Relaxed surfaces of Zr2AlC (P63/mmc)

Miller indices refer to the conventional cell with roughly a = 3.3 Å, c = 14.6 Å. A slab's termination, or an adsorbate's site, needn't be the most stable one. Unless it was free, the lattice is the bulk crystal's, which may come from another functional.

A (0001) slab (2 Al, 2 C and 4 Zr atoms), relaxed in r2SCAN with the first 3 atoms held:
8
Lattice="3.3185 0 0 -1.6593 2.8739 0 0 0 27.2027" pbc="T T F"
Al 1.659 0.958 12.411
Zr 0 1.916 14.792
C 0 0 16.057
Zr 1.659 0.958 7.519
C 0 0 8.761
Zr 0 1.916 10.041
Zr 1.659 0.958 17.343
Al 0 1.916 19.626

A (10-10) slab (8 Al, 8 C and 16 Zr atoms), relaxed in r2SCAN with the first 16 atoms held:
32
Lattice="3.3185 0 0 0 14.5832 0 0 0 27.4536" pbc="T T F"
Zr 1.659 1.265 11.332
Zr 1.659 6.026 11.332
Al 1.659 10.937 11.332
C 0 0 12.29
C 0 7.292 12.29
Al 1.659 3.646 13.248
Zr 1.659 8.557 13.248
Zr 1.659 13.318 13.248
Zr 0 1.265 14.206
Zr 0 6.026 14.206
Al 0 10.937 14.206
C 1.659 0 15.164
C 1.659 7.292 15.164
Al 0 3.646 16.122
Zr 0 8.557 16.122
Zr 0 13.318 16.122
Zr 0 1.293 8.621
Zr 0 5.999 8.621
Al 1.659 3.646 8.79
C 1.659 7.337 9.355
C 1.659 14.538 9.355
Zr 0 8.548 10.361
Zr 0 13.326 10.361
Al 0 3.646 10.905
Al 1.659 10.937 16.548
Zr 1.659 1.257 17.092
Zr 1.659 6.035 17.092
C 0 0.046 18.098
C 0 7.246 18.098
Al 0 10.937 18.663
Zr 1.659 8.584 18.833
Zr 1.659 13.29 18.833

A (10-11) slab (8 Al, 8 C and 16 Zr atoms), relaxed in r2SCAN with the first 13 atoms held:
32
Lattice="3.3185 0 0 1.6593 14.8637 0 0 0 27.2283" pbc="T T F"
C 3.319 6.043 11.504
Al 1.659 2.28 11.739
Zr 1.659 14.623 12.219
Zr 1.659 7.099 12.689
C 3.319 13.197 12.914
Zr 3.319 4.431 13.139
Zr 1.659 11.77 13.609
Al 3.319 9.249 14.089
C 1.659 5.487 14.324
Al 3.319 1.725 14.559
Zr 3.319 14.068 15.038
Zr 3.319 6.543 15.508
C 1.659 12.641 15.734
Zr 3.319 5.401 7.761
C 1.659 6.565 8.601
Al 3.319 2.711 9.321
Zr 1.659 0.273 9.481
Zr 3.319 7.603 9.859
C 1.659 13.726 10.042
Zr 1.659 4.946 10.357
Zr 3.319 12.327 10.808
Al 1.659 9.758 11.386
Zr 1.659 3.913 16.047
Al 1.659 8.784 16.405
Zr 3.319 11.197 16.432
Al 1.659 1.163 17.074
C 3.319 4.997 17.222
Zr 1.659 13.515 17.843
Zr 1.659 6.12 18.216
Al 3.319 8.45 18.491
C 3.319 12.158 18.614
Zr 1.659 10.707 19.104

A (20-21) slab (16 Al, 16 C and 32 Zr atoms), relaxed in r2SCAN with the first 28 atoms held:
64
Lattice="3.3185 0 0 1.6593 29.3076 0 0 0 28.3519" pbc="T T F"
Zr 1.659 20.04 11.79
Al 1.659 2.971 12.033
C 3.319 13.949 12.153
Al 1.659 24.928 12.272
Zr 1.659 7.858 12.515
Zr 3.319 0.508 12.753
C 3.319 21.206 12.868
Zr 1.659 12.596 12.982
Zr 3.319 5.246 13.22
Al 1.659 17.484 13.463
C 3.319 28.462 13.583
Al 3.319 10.133 13.702
Zr 1.659 22.371 13.945
Zr 3.319 15.021 14.183
C 1.659 6.411 14.298
Zr 1.659 27.109 14.412
Zr 3.319 19.759 14.65
Al 3.319 2.689 14.893
C 1.659 13.667 15.013
Al 3.319 24.646 15.132
Zr 3.319 7.576 15.375
Zr 1.659 0.226 15.613
C 1.659 20.924 15.728
Zr 3.319 12.314 15.842
Zr 1.659 4.964 16.08
Al 3.319 17.202 16.323
C 1.659 28.18 16.443
Al 1.659 9.851 16.562
Zr 3.319 5.71 7.785
C 1.659 6.952 8.506
Zr 3.319 15.591 8.635
Al 1.659 17.92 9.019
Zr 3.319 20.28 9.089
C 1.659 14.185 9.244
Al 3.319 3.188 9.593
Zr 3.319 8.104 9.659
Zr 1.659 0.773 9.973
C 1.659 21.541 9.952
Zr 3.319 12.89 10.131
Zr 1.659 5.51 10.409
C 1.659 28.735 10.666
Al 1.659 10.387 10.98
Al 3.319 17.728 11.126
Zr 3.319 22.645 11.072
Zr 1.659 15.334 11.328
C 3.319 6.728 11.457
Zr 3.319 27.407 11.557
Zr 3.319 22.122 16.807
Zr 1.659 14.748 17.031
C 3.319 6.177 17.175
Zr 3.319 26.802 17.271
Al 1.659 2.363 17.455
Zr 1.659 19.5 17.522
Al 1.659 24.416 17.479
C 3.319 13.429 17.919
Zr 1.659 7.289 18.15
Zr 1.659 29.237 18.464
Zr 1.659 12.092 18.611
C 3.319 20.608 18.639
Al 3.319 9.653 18.822
C 3.319 27.95 19.353
Zr 1.659 21.864 19.507
Al 3.319 24.223 19.581
Zr 1.659 26.545 19.969
